Relaxed structures: R-3m NaHF2(01-12) on Pca21 ZrO2(100)

3 cells of NaHF2(01-12) on 2 of ZrO2(100), with [01-1-1] along [001]; the film is strained by +2.4% and +0.5% in the plane and −1.9% along its normal. The learned potential PET-MAD placed the film on the substrate, for up to three pairs of terminations. DFT then relaxed up to 6 Å on each side of the interface, with the rest of the substrate held and the rest of the film rigid, and the same atoms of each slab alone.

The interface (42 F, 21 H, 21 Na, 56 O and 28 Zr atoms), relaxed in r2SCAN+rVV10:
168
Lattice="0 5.0854 0 -10.1283 0 0 0 0 50.4" pbc="T T F"
O -10.102 3.837 7.105
O -5.038 3.837 7.105
O -7.619 1.144 7.287
O -2.555 1.144 7.287
Zr -8.912 2.555 8.055
Zr -3.848 2.555 8.055
Zr -6.298 5.036 8.21
Zr -1.234 5.036 8.21
O -7.389 3.485 8.909
O -2.325 3.485 8.909
O -10.031 1.267 9.166
O -4.967 1.267 9.166
O -10.017 3.8 9.703
O -4.953 3.8 9.703
O -7.363 0.863 10.032
O -2.299 0.863 10.032
Zr -6.277 2.543 10.651
Zr -1.213 2.543 10.651
Zr -8.939 5.065 10.939
Zr -3.875 5.065 10.939
O -7.923 3.311 11.534
O -2.859 3.311 11.534
O -5.242 1.264 11.953
O -0.178 1.264 11.953
O -5.248 3.803 12.274
O -0.184 3.803 12.274
O -7.954 0.709 12.745
O -2.889 0.709 12.745
Zr -8.949 2.551 13.281
Zr -3.885 2.551 13.281
Zr -6.244 0.008 13.605
Zr -1.179 0.008 13.605
O -7.239 3.252 14.142
O -2.175 3.252 14.142
O -9.934 1.272 14.669
O -4.869 1.272 14.669
O -9.934 3.814 14.853
O -4.869 3.814 14.853
O -7.239 0.709 15.381
O -2.175 0.709 15.381
Zr -6.244 2.551 15.917
Zr -1.179 2.551 15.917
Zr -8.949 0.008 16.241
Zr -3.885 0.008 16.241
O -7.954 3.252 16.777
O -2.889 3.252 16.777
O -5.259 1.272 17.305
O -0.195 1.272 17.305
O -5.259 3.814 17.489
O -0.195 3.814 17.489
O -7.954 0.709 18.017
O -2.889 0.709 18.017
Zr -8.949 2.551 18.553
Zr -3.885 2.551 18.553
Zr -6.244 0.008 18.877
Zr -1.179 0.008 18.877
O -7.239 3.252 19.413
O -2.175 3.252 19.413
O -9.947 1.269 19.898
O -4.871 1.263 19.905
O -9.955 3.816 20.2
O -4.871 3.814 20.159
O -7.261 0.743 20.631
O -2.192 0.743 20.668
Zr -6.239 2.519 21.199
Zr -1.191 2.538 21.213
Zr -8.931 0.005 21.522
Zr -3.872 0.001 21.506
O -7.872 3.35 22.074
O -2.85 3.304 22.093
O -5.164 1.257 22.497
O -0.139 1.293 22.47
O -5.242 3.793 22.808
O -0.117 3.882 23.012
O -7.813 0.846 23.247
O -2.827 0.794 23.417
Zr -8.904 2.458 23.85
Zr -3.848 2.563 23.885
Zr -6.295 4.943 24.106
Zr -1.208 0.034 24.263
O -2.298 3.373 24.764
O -7.59 3.6 24.862
O -5.242 1.34 25.099
O -10.034 1.387 25.061
F -4.861 3.87 25.384
H -5.034 1.464 26.09
F -1.415 5.039 26.482
Na -3.063 3.525 27.032
H -1.275 1.184 27.054
Na -6.43 3.295 27.08
Na -9.695 3.629 27.207
F -7.894 4.989 27.196
H -8.047 0.946 27.391
F -4.635 1.953 27.426
F -1.286 2.059 27.548
F -8.183 2.106 27.628
F -2.989 3.714 29.289
F -9.819 3.744 29.449
F -6.288 3.688 29.366
Na -4.67 2.143 29.674
H -2.978 4.761 29.743
Na -1.327 2.249 29.823
Na -8.045 2.288 29.823
H -6.345 4.75 29.756
H -9.779 4.823 29.824
F -6.392 0.728 30.173
F -2.96 0.719 30.182
F -9.754 0.802 30.188
F -8.056 2.435 32.05
F -4.679 2.435 32.05
F -1.303 2.435 32.05
Na -9.743 0.96 32.448
Na -6.367 0.96 32.448
Na -2.991 0.96 32.448
H -8.054 3.503 32.447
H -4.678 3.503 32.447
H -1.302 3.503 32.447
F -8.055 4.571 32.847
F -4.679 4.571 32.847
F -1.303 4.571 32.847
F -9.743 1.272 34.678
F -6.367 1.272 34.678
F -2.991 1.272 34.678
H -9.742 2.34 35.075
H -6.366 2.34 35.075
H -2.99 2.34 35.075
Na -8.055 4.883 35.076
Na -4.679 4.883 35.076
Na -1.303 4.883 35.076
F -9.743 3.408 35.475
F -6.367 3.408 35.475
F -2.991 3.408 35.475
F -8.056 0.11 37.305
F -4.679 0.11 37.305
F -1.303 0.11 37.305
H -8.054 1.178 37.703
H -4.678 1.178 37.703
H -1.302 1.178 37.703
Na -9.743 3.72 37.704
Na -6.367 3.72 37.704
Na -2.991 3.72 37.704
F -8.055 2.245 38.103
F -4.679 2.245 38.103
F -1.303 2.245 38.103
F -9.745 3.906 39.974
F -6.369 3.906 39.974
F -2.993 3.906 39.974
H -9.744 4.984 40.328
H -6.368 4.984 40.328
H -2.992 4.984 40.328
Na -8.058 2.445 40.383
Na -4.681 2.445 40.383
Na -1.305 2.445 40.383
F -9.744 0.967 40.692
F -6.368 0.967 40.692
F -2.992 0.967 40.692
F -8.056 2.514 42.701
F -4.68 2.514 42.701
F -1.304 2.514 42.701
Na -9.745 1.033 42.948
Na -6.369 1.033 42.948
Na -2.993 1.033 42.948
H -8.056 3.654 43.029
H -4.68 3.654 43.029
H -1.304 3.654 43.029
F -8.057 4.708 43.294
F -4.681 4.708 43.294
F -1.305 4.708 43.294

The strained slab of R-3m NaHF2(01-12) alone (42 F, 21 H and 21 Na atoms), relaxed in r2SCAN+rVV10:
84
Lattice="0 5.0854 0 -10.1283 0 0 0 0 30.24" pbc="T T F"
F -8.041 5.005 6.9
F -4.665 5.005 6.899
F -1.288 5.005 6.899
H -8.041 0.967 7.17
H -4.665 0.967 7.169
H -1.288 0.967 7.169
Na -9.729 3.59 7.26
Na -6.353 3.59 7.261
Na -2.977 3.59 7.26
F -8.041 2.118 7.503
F -4.665 2.119 7.503
F -1.288 2.118 7.503
F -9.73 3.662 9.507
F -6.354 3.662 9.508
F -2.978 3.662 9.507
Na -8.042 2.189 9.819
Na -4.666 2.189 9.819
Na -1.29 2.189 9.819
H -9.729 4.738 9.871
H -6.355 4.738 9.871
H -2.978 4.738 9.871
F -9.73 0.729 10.221
F -6.354 0.728 10.221
F -2.978 0.729 10.221
F -8.043 2.38 12.096
F -4.667 2.38 12.096
F -1.291 2.38 12.096
Na -9.731 0.905 12.495
Na -6.355 0.905 12.495
Na -2.979 0.905 12.495
H -8.042 3.448 12.494
H -4.666 3.448 12.494
H -1.29 3.448 12.494
F -8.043 4.516 12.894
F -4.667 4.516 12.894
F -1.291 4.516 12.894
F -9.731 1.217 14.724
F -6.355 1.217 14.724
F -2.979 1.217 14.724
H -9.73 2.285 15.122
H -6.354 2.285 15.122
H -2.978 2.285 15.122
Na -8.043 4.828 15.123
Na -4.667 4.828 15.123
Na -1.291 4.828 15.123
F -9.731 3.353 15.522
F -6.355 3.353 15.522
F -2.979 3.353 15.522
F -8.043 0.054 17.352
F -4.667 0.054 17.352
F -1.291 0.054 17.352
H -8.042 1.123 17.75
H -4.666 1.123 17.75
H -1.29 1.123 17.75
Na -9.731 3.665 17.751
Na -6.355 3.665 17.751
Na -2.979 3.665 17.751
F -8.043 2.19 18.15
F -4.667 2.19 18.15
F -1.291 2.19 18.15
F -9.733 3.851 20.021
F -6.357 3.851 20.021
F -2.981 3.851 20.021
Na -8.046 2.389 20.43
Na -4.669 2.389 20.43
Na -1.293 2.389 20.43
H -9.732 4.929 20.375
H -6.356 4.929 20.375
H -2.98 4.929 20.375
F -9.732 0.912 20.739
F -6.356 0.912 20.739
F -2.98 0.912 20.739
F -8.044 2.459 22.748
F -4.668 2.459 22.748
F -1.292 2.459 22.748
Na -9.733 0.978 22.995
Na -6.357 0.978 22.995
Na -2.981 0.978 22.995
H -8.044 3.599 23.076
H -4.668 3.599 23.076
H -1.292 3.599 23.076
F -8.045 4.653 23.341
F -4.669 4.653 23.341
F -1.293 4.653 23.341
